Relaxed structures from a DFT study of AlN (P63mc); wurtzite structure, in tension along [0001]

They can include metastable forms, forms that only their symmetry keeps from distorting, and reference structures, such as a clean host or a free molecule. Many lattices were held, and may come from another functional.

The crystal (AlN), relaxed in r2SCAN with its tensile strain held at 1% and its other strains free:
{"group": "P6_3mc", "cell": {"a": 3.099, "c": 5.025}, "sites": [["Al", "2b", "1/3", "2/3", 0.9987], ["N", "2b", "1/3", "2/3", 0.3783]]}

The crystal (AlN), relaxed in r2SCAN with its tensile strain held at 2.5% and its other strains free:
{"group": "P6_3mc", "cell": {"a": 3.092, "c": 5.1}, "sites": [["Al", "2b", "1/3", "2/3", 0], ["N", "2b", "1/3", "2/3", 0.377]]}

The crystal (AlN), relaxed in r2SCAN with its tensile strain held at 5% and its other strains free:
{"group": "P6_3mc", "cell": {"a": 3.081, "c": 5.224}, "sites": [["Al", "2b", "1/3", "2/3", 0.0016], ["N", "2b", "1/3", "2/3", 0.3754]]}

The crystal (AlN), relaxed in r2SCAN with its tensile strain held at 7.5% and its other strains free:
{"group": "P6_3mc", "cell": {"a": 3.073, "c": 5.349}, "sites": [["Al", "2b", "1/3", "2/3", 0.0024], ["N", "2b", "1/3", "2/3", 0.3746]]}

The crystal (AlN), relaxed in r2SCAN with its tensile strain held at 10% and its other strains free:
{"group": "P6_3mc", "cell": {"a": 3.068, "c": 5.473}, "sites": [["Al", "2b", "1/3", "2/3", 0.0025], ["N", "2b", "1/3", "2/3", 0.3745]]}

The crystal (AlN), relaxed in r2SCAN with its tensile strain held at 12.5% and its other strains free:
{"group": "P6_3mc", "cell": {"a": 3.065, "c": 5.597}, "sites": [["Al", "2b", "1/3", "2/3", 0.0013], ["N", "2b", "1/3", "2/3", 0.3757]]}

The crystal (AlN), relaxed in r2SCAN with its tensile strain held at 17.5% and its other strains free:
{"group": "P6_3mc", "cell": {"a": 3.067, "c": 5.846}, "sites": [["Al", "2b", "1/3", "2/3", 0.9946], ["N", "2b", "1/3", "2/3", 0.3824]]}

The crystal (AlN), relaxed in r2SCAN with its tensile strain held at 20% and its other strains free:
{"group": "P6_3mc", "cell": {"a": 3.075, "c": 5.97}, "sites": [["Al", "2b", "1/3", "2/3", 0.9878], ["N", "2b", "1/3", "2/3", 0.3892]]}

The crystal (AlN), relaxed in r2SCAN with its tensile strain held at 15% and its other strains free:
{"group": "P6_3mc", "cell": {"a": 3.065, "c": 5.722}, "sites": [["Al", "2b", "1/3", "2/3", 0.9986], ["N", "2b", "1/3", "2/3", 0.3784]]}

The crystal (AlN), relaxed in r2SCAN with its tensile strain held at 15.75% and its other strains free:
{"group": "P6_3mc", "cell": {"a": 3.065, "c": 5.759}, "sites": [["Al", "2b", "1/3", "2/3", 0.9975], ["N", "2b", "1/3", "2/3", 0.3795]]}

The crystal (AlN), relaxed in PBEsol with its tensile strain held at 1% and its other strains free:
{"group": "P6_3mc", "cell": {"a": 3.108, "c": 5.034}, "sites": [["Al", "2b", "1/3", "2/3", 0.9986], ["N", "2b", "1/3", "2/3", 0.3784]]}

The crystal (AlN), relaxed in PBEsol with its tensile strain held at 2.5% and its other strains free:
{"group": "P6_3mc", "cell": {"a": 3.1, "c": 5.109}, "sites": [["Al", "2b", "1/3", "2/3", 0.0001], ["N", "2b", "1/3", "2/3", 0.3769]]}

The crystal (AlN), relaxed in PBEsol with its tensile strain held at 5% and its other strains free:
{"group": "P6_3mc", "cell": {"a": 3.088, "c": 5.234}, "sites": [["Al", "2b", "1/3", "2/3", 0.0018], ["N", "2b", "1/3", "2/3", 0.3752]]}

The crystal (AlN), relaxed in PBEsol with its tensile strain held at 7.5% and its other strains free:
{"group": "P6_3mc", "cell": {"a": 3.08, "c": 5.358}, "sites": [["Al", "2b", "1/3", "2/3", 0.0029], ["N", "2b", "1/3", "2/3", 0.3741]]}

The crystal (AlN), relaxed in PBEsol with its tensile strain held at 10% and its other strains free:
{"group": "P6_3mc", "cell": {"a": 3.073, "c": 5.483}, "sites": [["Al", "2b", "1/3", "2/3", 0.0032], ["N", "2b", "1/3", "2/3", 0.3738]]}

The crystal (AlN), relaxed in PBEsol with its tensile strain held at 12.5% and its other strains free:
{"group": "P6_3mc", "cell": {"a": 3.069, "c": 5.608}, "sites": [["Al", "2b", "1/3", "2/3", 0.0023], ["N", "2b", "1/3", "2/3", 0.3747]]}

The crystal (AlN), relaxed in PBEsol with its tensile strain held at 15% and its other strains free:
{"group": "P6_3mc", "cell": {"a": 3.068, "c": 5.732}, "sites": [["Al", "2b", "1/3", "2/3", 0.0003], ["N", "2b", "1/3", "2/3", 0.3767]]}

The crystal (AlN), relaxed in PBEsol with its tensile strain held at 17.5% and its other strains free:
{"group": "P6_3mc", "cell": {"a": 3.071, "c": 5.857}, "sites": [["Al", "2b", "1/3", "2/3", 0.9966], ["N", "2b", "1/3", "2/3", 0.3804]]}

The crystal (AlN), relaxed in PBEsol with its tensile strain held at 20% and its other strains free:
{"group": "P6_3mc", "cell": {"a": 3.078, "c": 5.981}, "sites": [["Al", "2b", "1/3", "2/3", 0.9907], ["N", "2b", "1/3", "2/3", 0.3863]]}

The crystal (AlN), relaxed in PBEsol with its tensile strain held at 18.75% and its other strains free:
{"group": "P6_3mc", "cell": {"a": 3.074, "c": 5.919}, "sites": [["Al", "2b", "1/3", "2/3", 0.9936], ["N", "2b", "1/3", "2/3", 0.3834]]}

The crystal (AlN), relaxed in PBEsol with its tensile strain held at 16.39% and its other strains free:
{"group": "P6_3mc", "cell": {"a": 3.07, "c": 5.802}, "sites": [["Al", "2b", "1/3", "2/3", 0.9982], ["N", "2b", "1/3", "2/3", 0.3788]]}

The crystal (AlN), relaxed in RPBE with its tensile strain held at 1% and its other strains free:
{"group": "P6_3mc", "cell": {"a": 3.14, "c": 5.095}, "sites": [["Al", "2b", "1/3", "2/3", 0.9988], ["N", "2b", "1/3", "2/3", 0.3782]]}

The crystal (AlN), relaxed in RPBE with its tensile strain held at 2.5% and its other strains free:
{"group": "P6_3mc", "cell": {"a": 3.132, "c": 5.171}, "sites": [["Al", "2b", "1/3", "2/3", 0], ["N", "2b", "1/3", "2/3", 0.377]]}

The crystal (AlN), relaxed in RPBE with its tensile strain held at 5% and its other strains free:
{"group": "P6_3mc", "cell": {"a": 3.122, "c": 5.297}, "sites": [["Al", "2b", "1/3", "2/3", 0.0015], ["N", "2b", "1/3", "2/3", 0.3755]]}

The crystal (AlN), relaxed in RPBE with its tensile strain held at 7.5% and its other strains free:
{"group": "P6_3mc", "cell": {"a": 3.114, "c": 5.423}, "sites": [["Al", "2b", "1/3", "2/3", 0.0022], ["N", "2b", "1/3", "2/3", 0.3748]]}

The crystal (AlN), relaxed in RPBE with its tensile strain held at 10% and its other strains free:
{"group": "P6_3mc", "cell": {"a": 3.109, "c": 5.549}, "sites": [["Al", "2b", "1/3", "2/3", 0.0019], ["N", "2b", "1/3", "2/3", 0.3751]]}

The crystal (AlN), relaxed in RPBE with its tensile strain held at 12.5% and its other strains free:
{"group": "P6_3mc", "cell": {"a": 3.106, "c": 5.675}, "sites": [["Al", "2b", "1/3", "2/3", 0.0004], ["N", "2b", "1/3", "2/3", 0.3766]]}

The crystal (AlN), relaxed in RPBE with its tensile strain held at 17.5% and its other strains free:
{"group": "P6_3mc", "cell": {"a": 3.111, "c": 5.928}, "sites": [["Al", "2b", "1/3", "2/3", 0.9923], ["N", "2b", "1/3", "2/3", 0.3847]]}

The crystal (AlN), relaxed in RPBE with its tensile strain held at 16.25% and its other strains free:
{"group": "P6_3mc", "cell": {"a": 3.109, "c": 5.865}, "sites": [["Al", "2b", "1/3", "2/3", 0.9949], ["N", "2b", "1/3", "2/3", 0.3821]]}

The crystal (AlN), relaxed in RPBE with its tensile strain held at 15% and its other strains free:
{"group": "P6_3mc", "cell": {"a": 3.107, "c": 5.801}, "sites": [["Al", "2b", "1/3", "2/3", 0.9971], ["N", "2b", "1/3", "2/3", 0.3799]]}
